Relaxed structures from a DFT study of Th at the coincidence interface of Ir(111) with Ti(0001)

They can include metastable forms and reference structures, such as a clean host or a free molecule. Learned potentials proposed many of the starting structures, and made any amorphous part.

A periodic cell (Ir95ThTi52), relaxed in r2SCAN with the first 29 atoms held:
148
Lattice="10.8748 0 0 -5.4374 9.4178 0 -5.4374 3.1393 22.3239" pbc="T T T"
Ti -0.002 6.284 19.04
Ti -1.006 3.312 19.089
Ti 2.098 4.224 19.104
Ti -5.723 4.814 19.077
Ti -2.835 5.494 19.104
Ti 3.073 6.9 19.089
Ti -4.778 7.693 19.085
Ti -2.073 8.639 19.089
Ti 0.731 9.132 19.104
Ti -7.268 9.715 19.085
Ti -4.272 10.86 19.085
Ti -1.306 11.481 19.077
Ti -9.289 11.973 19.077
Ir 2.733 3.051 21.202
Ir 5.435 3.144 21.175
Ir -2.685 3.217 21.197
Ir 0.084 3.154 21.236
Ir -4.169 5.532 21.202
Ir -1.327 5.504 21.198
Ir 1.336 5.526 21.198
Ir 3.996 5.493 21.197
Ir -2.755 7.774 21.236
Ir -0.015 7.821 21.198
Ir 2.666 7.923 21.236
Ir -1.316 10.141 21.197
Ir 1.43 10.268 21.202
Ir -5.53 7.881 21.323
Ir -4.059 10.115 21.323
Ir -6.73 10.272 21.323
Ir -0.012 1.571 1.165
Ir 2.708 1.587 1.167
Ir 5.467 1.579 1.167
Ir 8.166 1.561 1.167
Ir -1.395 3.923 1.191
Ir 1.326 3.921 1.192
Ir 4.073 3.915 1.17
Ir 6.792 3.951 1.167
Ir -2.705 6.332 1.197
Ir 0.008 6.29 1.226
Ir 2.756 6.26 1.193
Ir 5.46 6.302 1.167
Ir 1.401 8.617 1.191
Ir 4.104 8.635 1.167
Ir -4.07 8.667 1.162
Ir -1.339 8.685 1.19
Ir 1.368 0.806 3.375
Ir 4.094 0.816 3.385
Ir 6.812 0.796 3.394
Ir 9.525 0.792 3.387
Ir -0.004 3.143 3.383
Ir 8.157 3.144 3.388
Ir 2.729 3.154 3.398
Ir 5.451 3.152 3.393
Ir -1.353 5.508 3.389
Ir 1.379 5.501 3.391
Ir 4.103 5.501 3.385
Ir 6.811 5.51 3.388
Ir -2.702 7.887 3.378
Ir 0.021 7.873 3.391
Ir 2.75 7.855 3.389
Ir 5.46 7.867 3.376
Ir -1.338 2.377 5.606
Ir 1.38 2.359 5.602
Ir 4.096 2.364 5.617
Ir 6.816 2.378 5.614
Ir -2.713 4.734 5.588
Ir 0.003 4.727 5.566
Ir 2.74 4.708 5.598
Ir 5.463 4.731 5.586
Ir -4.065 7.088 5.585
Ir -1.352 7.089 5.569
Ir 1.391 7.084 5.584
Ir 4.106 7.083 5.596
Ir -5.414 9.441 5.607
Ir -2.702 9.425 5.577
Ir 0.032 9.443 5.605
Ir 2.753 9.444 5.605
Ir 0.001 6.311 7.719
Ir 0.007 1.603 7.843
Ir 2.751 1.573 7.837
Ir 5.471 1.592 7.83
Ir 8.183 1.606 7.83
Ir 1.366 3.917 7.797
Ir 4.118 3.926 7.827
Ir 6.815 3.948 7.826
Ir -1.364 3.972 7.793
Ir -2.717 6.316 7.798
Ir 2.751 6.271 7.771
Ir 5.462 6.281 7.809
Ir -1.307 8.649 7.782
Ir -4.041 8.653 7.813
Ir 1.426 8.668 7.801
Ir 4.121 8.651 7.84
Ir 1.33 5.563 9.868
Ir -1.324 5.609 10.004
Ir -0.079 3.205 10.101
Ir 5.538 3.152 10.15
Ir 4.088 5.538 10.053
Ir -4.076 5.567 10.139
Ir 0.132 7.846 10.056
Ir 2.802 7.819 10.081
Ir -2.664 7.922 10.102
Ir -1.224 10.11 10.084
Ir -4.111 10.153 10.108
Ir 1.475 10.236 10.122
Ir -2.695 3.259 10.16
Ir -5.382 7.872 10.168
Ir -6.74 10.221 10.188
Th 2.728 3.114 10.38
Ti 1.695 5.951 12.188
Ti 2.244 8.755 12.242
Ti 0.16 10.846 12.191
Ti -2.267 2.007 12.275
Ti -4.141 4.223 12.303
Ti -1.216 4.779 12.261
Ti 4.637 6.551 12.287
Ti -3.423 7.037 12.271
Ti -0.711 7.899 12.274
Ti -5.594 9.268 12.321
Ti -2.716 9.933 12.283
Ti 0.599 2.581 12.414
Ti 3.99 3.878 12.538
Ti 6.951 2.549 14.501
Ti 1.955 4.127 14.46
Ti -2.88 5.5 14.523
Ti -0.028 6.246 14.477
Ti 2.928 6.941 14.508
Ti 0.72 9.143 14.499
Ti -1.413 11.281 14.509
Ti -1.003 3.307 14.578
Ti 5.121 4.923 14.64
Ti -5.035 7.719 14.59
Ti -2.172 8.431 14.572
Ti -7.168 9.824 14.568
Ti -4.297 10.513 14.62
Ti 0.831 2.97 16.787
Ti 3.713 3.654 16.799
Ti -1.237 5.053 16.798
Ti 1.677 5.81 16.773
Ti -3.339 7.173 16.806
Ti -0.483 7.94 16.788
Ti 2.4 8.636 16.785
Ti -2.581 10.145 16.847
Ti 0.321 10.831 16.83
Ti -7.576 11.513 16.835
Ti -4.103 4.3 16.851
Ti -6.281 6.587 16.857
Ti -5.472 9.406 16.901

A periodic cell (Ir96ThTi52), relaxed in r2SCAN with the first 29 atoms held:
149
Lattice="10.8748 0 0 -5.4374 9.4178 0 -5.4374 3.1393 22.3239" pbc="T T T"
Ti -0.002 6.284 19.04
Ti -1.006 3.312 19.089
Ti 2.098 4.224 19.104
Ti -5.723 4.814 19.077
Ti -2.835 5.494 19.104
Ti 3.073 6.9 19.089
Ti -4.778 7.693 19.085
Ti -2.073 8.639 19.089
Ti 0.731 9.132 19.104
Ti -7.268 9.715 19.085
Ti -4.272 10.86 19.085
Ti -1.306 11.481 19.077
Ti -9.289 11.973 19.077
Ir 2.733 3.051 21.202
Ir 5.435 3.144 21.175
Ir -2.685 3.217 21.197
Ir 0.084 3.154 21.236
Ir -4.169 5.532 21.202
Ir -1.327 5.504 21.198
Ir 1.336 5.526 21.198
Ir 3.996 5.493 21.197
Ir -2.755 7.774 21.236
Ir -0.015 7.821 21.198
Ir 2.666 7.923 21.236
Ir -1.316 10.141 21.197
Ir 1.43 10.268 21.202
Ir -5.53 7.881 21.323
Ir -4.059 10.115 21.323
Ir -6.73 10.272 21.323
Ir 8.151 1.547 1.162
Ir -0.025 1.56 1.168
Ir 2.691 1.576 1.164
Ir 5.451 1.568 1.162
Ir -1.409 3.916 1.187
Ir 1.31 3.91 1.19
Ir 4.058 3.907 1.17
Ir 6.779 3.944 1.166
Ir 2.739 6.248 1.19
Ir -2.718 6.323 1.186
Ir -0.006 6.28 1.224
Ir 5.445 6.291 1.161
Ir 1.383 8.603 1.185
Ir 4.088 8.622 1.165
Ir -4.084 8.654 1.166
Ir -1.354 8.673 1.19
Ir 1.344 0.788 3.385
Ir 4.07 0.793 3.38
Ir 6.785 0.77 3.379
Ir 9.497 0.772 3.376
Ir -0.03 3.13 3.382
Ir 2.699 3.137 3.381
Ir 5.422 3.13 3.371
Ir 8.129 3.127 3.371
Ir -1.376 5.493 3.389
Ir 1.347 5.483 3.4
Ir 4.076 5.481 3.377
Ir 6.79 5.498 3.375
Ir -0.006 7.849 3.402
Ir 2.717 7.832 3.387
Ir 5.432 7.847 3.369
Ir -2.722 7.867 3.384
Ir 1.355 2.342 5.577
Ir -1.402 2.351 5.561
Ir 4.081 2.357 5.573
Ir 6.761 2.356 5.572
Ir -2.751 4.701 5.574
Ir -0.022 4.688 5.598
Ir 2.704 4.69 5.603
Ir 5.418 4.696 5.582
Ir -4.103 7.045 5.557
Ir 4.062 7.037 5.57
Ir -1.376 7.067 5.598
Ir 1.351 7.058 5.604
Ir -5.457 9.413 5.586
Ir -2.727 9.415 5.599
Ir -0.001 9.42 5.616
Ir 2.709 9.411 5.6
Ir -0.05 1.574 7.805
Ir 2.712 1.564 7.8
Ir 5.416 1.566 7.841
Ir 8.13 1.58 7.808
Ir -1.422 3.928 7.779
Ir 1.336 3.882 7.799
Ir 4.067 3.916 7.811
Ir 6.762 3.916 7.812
Ir 2.69 6.247 7.812
Ir -2.769 6.275 7.77
Ir -0.016 6.26 7.794
Ir 5.411 6.263 7.791
Ir -4.086 8.616 7.791
Ir -1.355 8.638 7.835
Ir 1.36 8.621 7.822
Ir 4.089 8.626 7.829
Ti -7.003 10.1 9.939
Ir -0.124 3.191 10.044
Ir -1.416 5.522 9.979
Ir -5.458 7.761 9.992
Ir -2.658 7.8 10.029
Ir 5.456 3.134 10.118
Ir 2.765 3.152 10.062
Ir 1.274 5.416 10.064
Ir -4.12 5.486 10.121
Ir 0.075 7.786 10.075
Ir 2.752 7.791 10.124
Ir -1.312 10.174 10.135
Ir 1.408 10.193 10.101
Ir -2.713 3.155 10.201
Ir 4.026 5.464 10.17
Th -4.187 10.237 10.275
Ti 1.131 3.413 12.2
Ti 2.035 6.124 12.2
Ti 5.132 6.439 12.237
Ti -0.865 8.491 12.181
Ti 1.999 8.893 12.238
Ti -1.791 2.068 12.314
Ti 3.98 3.927 12.266
Ti -3.947 4.128 12.287
Ti -1.029 4.811 12.254
Ti -2.858 6.598 12.261
Ti 0.317 11.067 12.271
Ti -3.85 8.723 12.369
Ir -6.4 8.908 12.44
Ir -2.477 11.002 12.572
Ti -4.379 10.672 14.347
Ti 0.04 6.415 14.399
Ti -3.698 2.59 14.543
Ti 2.133 4.217 14.509
Ti 5.182 4.839 14.54
Ti 3.082 7.051 14.532
Ti -0.81 3.421 14.617
Ti -2.843 5.535 14.63
Ti -2.209 8.542 14.596
Ti 0.787 9.194 14.605
Ti -4.9 7.775 14.679
Ti -7.121 9.873 14.652
Ti -1.298 11.433 14.663
Ti 1.667 5.883 16.742
Ti 0.915 2.936 16.778
Ti 3.78 3.761 16.848
Ti -4.104 4.314 16.843
Ti -1.151 5.099 16.778
Ti -6.247 6.574 16.828
Ti -0.461 7.958 16.775
Ti 2.453 8.643 16.816
Ti -2.619 10.154 16.832
Ti 0.416 10.853 16.847
Ti -3.251 7.175 16.857
Ti -5.382 9.496 16.854
Ti -7.528 11.572 16.853

A periodic cell (Ir96Ti52), relaxed in r2SCAN with the first 29 atoms held:
148
Lattice="10.8748 0 0 -5.4374 9.4178 0 -5.4374 3.1393 22.3239" pbc="T T T"
Ti -0.002 6.284 19.04
Ti -1.006 3.312 19.089
Ti 2.098 4.224 19.104
Ti -5.723 4.814 19.077
Ti -2.835 5.494 19.104
Ti 3.073 6.9 19.089
Ti -4.778 7.693 19.085
Ti -2.073 8.639 19.089
Ti 0.731 9.132 19.104
Ti -7.268 9.715 19.085
Ti -4.272 10.86 19.085
Ti -1.306 11.481 19.077
Ti -9.289 11.973 19.077
Ir 2.733 3.051 21.202
Ir 5.435 3.144 21.175
Ir -2.685 3.217 21.197
Ir 0.084 3.154 21.236
Ir -4.169 5.532 21.202
Ir -1.327 5.504 21.198
Ir 1.336 5.526 21.198
Ir 3.996 5.493 21.197
Ir -2.755 7.774 21.236
Ir -0.015 7.821 21.198
Ir 2.666 7.923 21.236
Ir -1.316 10.141 21.197
Ir 1.43 10.268 21.202
Ir -5.53 7.881 21.323
Ir -4.059 10.115 21.323
Ir -6.73 10.272 21.323
Ir 8.183 1.545 1.173
Ir 0.006 1.556 1.175
Ir 2.722 1.573 1.172
Ir 5.481 1.567 1.17
Ir -1.379 3.91 1.193
Ir 1.339 3.908 1.195
Ir 4.087 3.904 1.182
Ir 6.807 3.94 1.181
Ir 2.769 6.249 1.195
Ir -2.688 6.32 1.194
Ir 0.023 6.278 1.228
Ir 5.474 6.291 1.171
Ir 1.415 8.604 1.193
Ir 4.119 8.621 1.169
Ir -4.053 8.652 1.168
Ir -1.323 8.672 1.197
Ir 1.394 0.781 3.393
Ir 4.119 0.788 3.398
Ir 6.839 0.77 3.397
Ir 9.551 0.767 3.394
Ir 0.018 3.123 3.391
Ir 2.749 3.131 3.392
Ir 5.473 3.128 3.39
Ir 8.179 3.122 3.386
Ir -1.33 5.488 3.397
Ir 1.397 5.481 3.401
Ir 4.127 5.481 3.391
Ir 6.839 5.493 3.396
Ir 0.045 7.848 3.406
Ir 2.773 7.832 3.393
Ir 5.484 7.846 3.382
Ir -2.677 7.861 3.394
Ir -1.32 2.343 5.594
Ir 1.418 2.334 5.587
Ir 4.138 2.346 5.595
Ir 6.831 2.357 5.599
Ir -2.682 4.698 5.598
Ir 0.049 4.686 5.598
Ir 2.774 4.685 5.603
Ir 5.479 4.698 5.611
Ir -4.033 7.047 5.589
Ir 4.14 7.041 5.59
Ir -1.302 7.064 5.602
Ir 1.436 7.061 5.606
Ir -5.383 9.411 5.623
Ir -2.673 9.406 5.614
Ir 0.068 9.42 5.617
Ir 2.789 9.418 5.616
Ir 2.777 1.538 7.843
Ir -1.324 3.918 7.782
Ir 1.415 3.858 7.785
Ir 4.141 3.892 7.82
Ir 6.839 3.913 7.824
Ir 2.803 6.239 7.813
Ir -2.652 6.281 7.786
Ir 0.094 6.271 7.775
Ir 5.508 6.273 7.845
Ir -1.259 8.636 7.815
Ir 1.455 8.645 7.812
Ir 0.063 1.54 7.915
Ir 5.508 1.561 7.851
Ir 8.232 1.579 7.861
Ir -4.005 8.646 7.855
Ir 4.156 8.636 7.867
Ir 0.005 3.158 10.049
Ir 1.434 5.409 9.977
Ir -1.247 5.518 9.98
Ti -6.747 10.116 10.035
Ir 2.71 3.06 10.052
Ir 5.473 3.118 10.124
Ir -2.666 3.206 10.126
Ir -3.973 5.544 10.096
Ir -5.348 7.822 10.115
Ir -2.58 7.795 10.05
Ir 0.185 7.814 10.063
Ir 2.835 7.761 10.092
Ir -1.313 10.134 10.117
Ir 4.153 5.471 10.212
Ti -3.884 10.121 10.15
Ir 1.547 10.197 10.159
Ti 0.886 2.796 12.215
Ti 3.649 3.912 12.19
Ti -4.338 4.335 12.201
Ti -1.364 4.839 12.24
Ti 1.454 6.061 12.246
Ti -3.7 7.448 12.191
Ti -0.878 8.047 12.188
Ti 2.083 8.805 12.241
Ti 0.112 10.961 12.168
Ti -2.229 2.109 12.273
Ti 4.32 6.95 12.27
Ir -5.548 9.599 12.477
Ir -2.473 10.121 12.774
Ti 4.016 2.129 14.522
Ti 6.978 2.644 14.466
Ti -0.964 3.414 14.528
Ti 1.907 4.227 14.486
Ti 4.901 4.985 14.498
Ti -3.043 5.635 14.471
Ti -0.169 6.379 14.469
Ti 0.555 9.269 14.464
Ti -7.178 9.797 14.513
Ti -4.378 10.609 14.528
Ti 2.73 7.003 14.581
Ti -2.261 8.474 14.632
Ti -5.129 7.773 14.653
Ti 0.799 2.983 16.783
Ti 3.686 3.747 16.82
Ti -4.202 4.346 16.793
Ti -1.315 5.077 16.754
Ti 1.584 5.826 16.793
Ti -6.317 6.576 16.837
Ti -3.363 7.169 16.825
Ti -0.488 7.976 16.798
Ti 2.348 8.7 16.772
Ti -2.625 10.213 16.845
Ti 0.3 10.866 16.823
Ti -7.583 11.544 16.798
Ti -5.491 9.439 16.853

A slab (Ir95ThTi52, net moment 14.1 μB), relaxed in r2SCAN with the first 29 atoms held:
148
Lattice="10.8748 0 0 -5.4374 9.4178 0 0 0 33.02" pbc="T T F"
Ti -0.003 6.283 13.247
Ti 9.043 0.296 13.292
Ti 1.164 1.442 13.292
Ti 4.13 2.063 13.284
Ti 7.022 2.554 13.284
Ti -1.007 3.311 13.296
Ti 2.098 4.223 13.311
Ti 5.151 4.813 13.284
Ti -2.836 5.494 13.311
Ti 3.072 6.899 13.296
Ti 6.096 7.692 13.292
Ti -2.074 8.638 13.296
Ti 0.731 9.131 13.311
Ir 4.12 0.722 15.404
Ir 6.867 0.849 15.409
Ir 2.732 3.05 15.409
Ir 5.435 3.143 15.382
Ir 0.083 3.153 15.443
Ir 8.189 3.216 15.404
Ir -1.328 5.503 15.405
Ir 1.335 5.525 15.405
Ir 3.995 5.492 15.404
Ir 6.705 5.531 15.409
Ir -2.756 7.773 15.443
Ir -0.016 7.82 15.405
Ir 2.665 7.922 15.443
Ir 1.378 0.697 15.53
Ir 9.582 0.853 15.53
Ir 5.344 7.88 15.53
Ti 0.002 0.013 6.511
Ti 2.908 0.756 6.529
Ti 5.842 1.462 6.531
Ti 8.78 2.158 6.53
Ti 0.83 2.91 6.497
Ti 3.773 3.648 6.532
Ti 6.702 4.347 6.531
Ti -1.252 5.077 6.5
Ti 1.681 5.813 6.5
Ti 4.629 6.543 6.531
Ti -3.341 7.265 6.497
Ti -0.424 7.986 6.499
Ti 2.516 8.7 6.497
Ti 0.001 6.29 8.648
Ti 9.209 0.453 8.68
Ti 1.218 1.235 8.679
Ti 4.171 1.946 8.685
Ti 7.115 2.656 8.686
Ti -0.849 3.393 8.659
Ti 2.068 4.111 8.656
Ti 5.029 4.85 8.685
Ti -2.921 5.592 8.656
Ti 2.935 7.003 8.66
Ti 5.89 7.766 8.68
Ti -2.083 8.475 8.659
Ti 0.857 9.171 8.656
Ti 2.874 0.751 11.037
Ti 5.813 1.425 11.047
Ti 8.791 2.126 11.037
Ti 0.838 2.978 11.012
Ti 3.757 3.68 11.046
Ti 6.739 4.335 11.047
Ti -1.242 5.044 10.996
Ti 1.695 5.832 10.996
Ti 4.642 6.563 11.038
Ti -3.286 7.213 11.013
Ti -0.457 7.982 10.996
Ti 2.443 8.668 11.014
Ti -0.002 0.008 11.075
Ir 5.45 0.016 17.705
Ir 8.163 0.046 17.728
Ir 1.389 2.33 17.724
Ir 4.092 2.347 17.709
Ir -1.35 2.398 17.73
Ir 6.795 2.378 17.725
Ir 0.017 4.712 17.7
Ir 2.72 4.693 17.702
Ir 5.417 4.704 17.709
Ir 8.134 4.721 17.705
Ir -1.373 7.05 17.698
Ir 1.348 7.086 17.699
Ir 4.036 7.058 17.727
Ir 6.754 7.053 17.725
Ir -2.693 9.392 17.727
Ir -0.002 0.003 17.758
Ir 0.007 1.575 19.934
Ir 2.725 1.557 19.924
Ir 5.441 1.569 19.93
Ir 8.166 1.587 19.937
Ir -1.357 3.945 19.918
Ir 1.358 3.921 19.92
Ir 4.067 3.923 19.915
Ir 6.792 3.942 19.931
Ir -2.726 6.29 19.922
Ir -0.001 6.282 19.918
Ir 2.702 6.276 19.92
Ir 5.417 6.283 19.925
Ir -4.078 8.631 19.944
Ir -1.352 8.625 19.922
Ir 1.364 8.636 19.918
Ir 4.075 8.636 19.934
Ir 4.084 0.791 22.133
Ir 6.796 0.787 22.14
Ir 9.509 0.793 22.139
Ir -0.001 3.143 22.149
Ir 2.715 3.139 22.145
Ir 5.434 3.143 22.133
Ir 8.153 3.146 22.14
Ir -1.362 5.5 22.148
Ir 4.077 5.497 22.145
Ir 6.795 5.493 22.134
Ir -0.005 7.851 22.148
Ir 2.717 7.85 22.15
Ir 1.36 0.782 22.163
Ir 1.357 5.498 22.155
Ir -2.723 7.853 22.163
Ir 5.439 7.852 22.164
Ir 5.434 0.016 24.337
Ir 8.157 0.017 24.336
Ir 4.087 2.347 24.335
Ir 9.504 2.351 24.336
Ir 5.446 4.707 24.334
Ir 8.139 4.71 24.337
Ir 1.359 2.328 24.359
Ir 6.794 2.36 24.362
Ir -0.006 4.712 24.357
Ir 2.72 4.707 24.355
Ir -4.08 7.088 24.417
Ir -1.384 7.08 24.361
Ir 1.357 7.07 24.357
Ir 4.1 7.08 24.359
Ir -5.422 9.411 24.415
Ir -2.736 9.41 24.414
Ir -0.008 1.645 26.53
Ir 2.723 1.643 26.531
Ir 5.428 1.567 26.518
Ir 8.164 1.569 26.518
Ir -1.365 3.926 26.545
Ir 1.355 3.928 26.526
Ir 4.079 3.923 26.543
Ir 6.795 3.939 26.518
Ir -2.661 6.242 26.532
Ir 5.377 6.24 26.53
Ir 0.002 6.28 26.526
Ir 2.717 6.28 26.525
Ir -1.292 8.608 26.532
Ir 1.361 8.639 26.546
Ir 4.011 8.606 26.531
Th -4.081 8.634 27.472

A slab (Ir95ThTi52, net moment 14.1 μB), relaxed in r2SCAN with the first 29 atoms held:
148
Lattice="10.8748 0 0 -5.4374 9.4178 0 0 0 33.02" pbc="T T F"
Ti -0.003 6.283 13.247
Ti 9.043 0.296 13.292
Ti 1.164 1.442 13.292
Ti 4.13 2.063 13.284
Ti 7.022 2.554 13.284
Ti -1.007 3.311 13.296
Ti 2.098 4.223 13.311
Ti 5.151 4.813 13.284
Ti -2.836 5.494 13.311
Ti 3.072 6.899 13.296
Ti 6.096 7.692 13.292
Ti -2.074 8.638 13.296
Ti 0.731 9.131 13.311
Ir 4.12 0.722 15.404
Ir 6.867 0.849 15.409
Ir 2.732 3.05 15.409
Ir 5.435 3.143 15.382
Ir 0.083 3.153 15.443
Ir 8.189 3.216 15.404
Ir -1.328 5.503 15.405
Ir 1.335 5.525 15.405
Ir 3.995 5.492 15.404
Ir 6.705 5.531 15.409
Ir -2.756 7.773 15.443
Ir -0.016 7.82 15.405
Ir 2.665 7.922 15.443
Ir 1.378 0.697 15.53
Ir 9.582 0.853 15.53
Ir 5.344 7.88 15.53
Ti -0.003 0.005 6.512
Ti 2.903 0.748 6.529
Ti 5.838 1.453 6.531
Ti 8.776 2.15 6.53
Ti 0.826 2.902 6.497
Ti 3.769 3.64 6.532
Ti 6.698 4.338 6.531
Ti -1.257 5.069 6.499
Ti 1.677 5.805 6.5
Ti 4.625 6.534 6.529
Ti -3.345 7.257 6.497
Ti -0.428 7.978 6.499
Ti 2.512 8.692 6.498
Ti -0.003 6.284 8.648
Ti 9.205 0.446 8.68
Ti 1.213 1.228 8.68
Ti 4.168 1.938 8.685
Ti 7.111 2.649 8.685
Ti -0.853 3.386 8.659
Ti 2.063 4.102 8.656
Ti 5.025 4.843 8.685
Ti -2.924 5.584 8.656
Ti 2.932 6.995 8.659
Ti 5.886 7.758 8.68
Ti -2.087 8.468 8.659
Ti 0.853 9.162 8.657
Ti 2.873 0.748 11.038
Ti 5.812 1.422 11.047
Ti 8.789 2.123 11.038
Ti 0.836 2.975 11.012
Ti 3.755 3.677 11.047
Ti 6.737 4.332 11.047
Ti -1.243 5.041 10.996
Ti 1.693 5.83 10.996
Ti 4.641 6.56 11.037
Ti -3.287 7.21 11.013
Ti -0.459 7.979 10.996
Ti 2.443 8.663 11.015
Ti -0.002 0.004 11.075
Ir 5.451 0.018 17.706
Ir 8.164 0.052 17.726
Ir 1.39 2.331 17.731
Ir 4.093 2.347 17.711
Ir -1.348 2.398 17.725
Ir 6.795 2.38 17.704
Ir 0.019 4.712 17.697
Ir 2.721 4.691 17.705
Ir 5.417 4.702 17.703
Ir 8.135 4.721 17.711
Ir -1.372 7.052 17.697
Ir 1.344 7.081 17.701
Ir 4.04 7.056 17.731
Ir 6.755 7.054 17.724
Ir -2.692 9.393 17.732
Ir 0.001 0.005 17.761
Ir 0.004 1.578 19.938
Ir 2.73 1.56 19.932
Ir 5.446 1.572 19.922
Ir 8.163 1.573 19.906
Ir -1.359 3.946 19.924
Ir 1.358 3.922 19.926
Ir 4.071 3.921 19.921
Ir 6.793 3.938 19.922
Ir -2.725 6.286 19.925
Ir 0.014 6.291 19.899
Ir 2.703 6.274 19.931
Ir 5.402 6.287 19.906
Ir -4.075 8.631 19.938
Ir -1.347 8.628 19.925
Ir 1.364 8.641 19.93
Ir 4.073 8.64 19.943
Ir 5.444 3.149 22.148
Ir 8.154 3.131 22.125
Ir -1.345 5.507 22.132
Ir 4.073 5.499 22.15
Ir 6.783 5.507 22.127
Ir 1.362 0.789 22.16
Ir 4.08 0.789 22.155
Ir 6.797 0.783 22.151
Ir 9.513 0.788 22.156
Ir 2.718 3.143 22.156
Ir -0.008 3.15 22.16
Ir 1.36 5.5 22.156
Ir -2.715 7.841 22.161
Ir 0.004 7.853 22.155
Ir 2.716 7.85 22.152
Ir 5.431 7.852 22.156
Ir 6.757 2.293 24.346
Ir 5.359 4.714 24.347
Ir -0.002 0.004 24.382
Ir 2.721 0.006 24.371
Ir 5.441 0.002 24.384
Ir -1.326 2.297 24.353
Ir 1.363 2.357 24.371
Ir 4.077 2.357 24.37
Ir 0.07 4.715 24.36
Ir 2.717 4.714 24.384
Ir -4.116 7.131 24.353
Ir -1.319 7.13 24.36
Ir 1.367 7.071 24.381
Ir 4.07 7.071 24.376
Ir 2.719 9.415 24.378
Th 8.148 4.711 24.667
Ir 2.72 1.574 26.54
Ir 2.723 6.289 26.547
Ir 1.37 8.633 26.546
Ir 4.073 8.633 26.546
Ir 0.017 1.567 26.557
Ir 5.428 1.568 26.557
Ir 8.157 1.596 26.563
Ir 1.375 3.92 26.561
Ir 4.069 3.918 26.557
Ir -0.016 6.273 26.566
Ir 5.456 6.271 26.561
Ir -4.076 8.653 26.558
Ir -1.358 8.658 26.56
Ir -1.275 3.881 26.839
Ir -2.714 6.381 26.839
Ir 6.717 3.881 26.853

A slab (Ir96ThTi52, net moment 9.6 μB), relaxed in r2SCAN with the first 29 atoms held:
149
Lattice="10.8748 0 0 -5.4374 9.4178 0 0 0 33.02" pbc="T T F"
Ti -0.003 6.283 13.247
Ti 9.043 0.296 13.292
Ti 1.164 1.442 13.292
Ti 4.13 2.063 13.284
Ti 7.022 2.554 13.284
Ti -1.007 3.311 13.296
Ti 2.098 4.223 13.311
Ti 5.151 4.813 13.284
Ti -2.836 5.494 13.311
Ti 3.072 6.899 13.296
Ti 6.096 7.692 13.292
Ti -2.074 8.638 13.296
Ti 0.731 9.131 13.311
Ir 4.12 0.722 15.404
Ir 6.867 0.849 15.409
Ir 2.732 3.05 15.409
Ir 5.435 3.143 15.382
Ir 0.083 3.153 15.443
Ir 8.189 3.216 15.404
Ir -1.328 5.503 15.405
Ir 1.335 5.525 15.405
Ir 3.995 5.492 15.404
Ir 6.705 5.531 15.409
Ir -2.756 7.773 15.443
Ir -0.016 7.82 15.405
Ir 2.665 7.922 15.443
Ir 1.378 0.697 15.53
Ir 9.582 0.853 15.53
Ir 5.344 7.88 15.53
Th 8.383 1.81 4.433
Ti 0.742 2.858 6.413
Ti -1.265 4.979 6.418
Ti 10.707 0.07 6.459
Ti 2.858 0.729 6.524
Ti 5.973 1.47 6.549
Ti 3.816 3.632 6.465
Ti 6.777 4.181 6.471
Ti 1.642 5.795 6.475
Ti 4.631 6.556 6.476
Ti -3.32 7.218 6.507
Ti -0.403 8.047 6.45
Ti 2.512 8.813 6.518
Ti 8.778 2.155 7.011
Ti 1.133 1.226 8.646
Ti 2.104 4.059 8.588
Ti 5.05 4.87 8.626
Ti -2.909 5.482 8.621
Ti -0.043 6.324 8.598
Ti 2.922 6.966 8.624
Ti 5.903 7.763 8.648
Ti 4.148 1.928 8.655
Ti -2.071 8.464 8.654
Ti 0.858 9.174 8.678
Ti -0.713 3.503 8.774
Ti 9.243 0.296 8.871
Ti 6.974 2.699 8.882
Ti 2.865 0.756 11.029
Ti 8.815 2.133 11.012
Ti 0.889 2.969 11.012
Ti 3.785 3.683 11.028
Ti -1.244 5.074 11.003
Ti 1.68 5.8 10.973
Ti 4.616 6.585 11.019
Ti -3.286 7.191 11.001
Ti -0.458 7.972 10.997
Ti 2.396 8.621 11.027
Ti 5.768 1.383 11.059
Ti 6.716 4.392 11.06
Ti -5.385 9.402 11.086
Ir 5.451 0.017 17.704
Ir 8.162 0.047 17.728
Ir 1.389 2.33 17.727
Ir 4.092 2.348 17.708
Ir -1.351 2.399 17.729
Ir 6.795 2.379 17.708
Ir 0.018 4.713 17.701
Ir 2.72 4.694 17.704
Ir 5.416 4.704 17.708
Ir 8.134 4.721 17.705
Ir -1.373 7.05 17.701
Ir 1.347 7.086 17.701
Ir 4.035 7.059 17.729
Ir 6.753 7.054 17.727
Ir -2.693 9.392 17.729
Ir -0.002 0.004 17.76
Ir 0.003 1.578 19.936
Ir 2.73 1.56 19.927
Ir 5.445 1.572 19.921
Ir 8.161 1.591 19.927
Ir -1.359 3.944 19.923
Ir 1.358 3.922 19.924
Ir 4.071 3.921 19.92
Ir 6.792 3.937 19.921
Ir -2.726 6.286 19.924
Ir -0.002 6.283 19.921
Ir 2.703 6.276 19.923
Ir 5.417 6.28 19.927
Ir -4.077 8.632 19.936
Ir -1.348 8.628 19.923
Ir 1.364 8.64 19.924
Ir 4.071 8.639 19.936
Ir 4.079 0.789 22.147
Ir 6.795 0.789 22.148
Ir 2.717 3.143 22.148
Ir 5.435 3.143 22.142
Ir 8.153 3.146 22.147
Ir 4.075 5.495 22.147
Ir 6.795 5.498 22.148
Ir 1.36 0.788 22.152
Ir 9.512 0.791 22.152
Ir -0.002 3.147 22.151
Ir -1.36 5.498 22.151
Ir 1.357 5.498 22.151
Ir -2.717 7.85 22.152
Ir 5.434 7.85 22.152
Ir -0.002 7.851 22.151
Ir 2.714 7.85 22.152
Ir -0.002 0.004 24.358
Ir 2.719 0.003 24.358
Ir 5.438 0.004 24.359
Ir 8.154 0.005 24.359
Ir -1.362 2.361 24.358
Ir 1.358 2.358 24.359
Ir 4.078 2.357 24.357
Ir 6.795 2.36 24.357
Ir -2.722 4.715 24.36
Ir -0.002 4.714 24.361
Ir 2.716 4.711 24.359
Ir 5.434 4.712 24.357
Ir -4.081 7.067 24.359
Ir -1.36 7.067 24.361
Ir 1.357 7.066 24.361
Ir 4.074 7.066 24.358
Ir -0.001 1.573 26.53
Ir 2.718 1.573 26.529
Ir 5.439 1.574 26.529
Ir 8.156 1.573 26.529
Ir -1.362 3.929 26.531
Ir 1.356 3.926 26.532
Ir 4.077 3.926 26.529
Ir 6.794 3.929 26.529
Ir -2.72 6.285 26.532
Ir -0.001 6.283 26.532
Ir 2.718 6.28 26.531
Ir 5.436 6.283 26.529
Ir -4.079 8.637 26.529
Ir -1.359 8.638 26.531
Ir 1.361 8.636 26.532
Ir 4.077 8.636 26.53
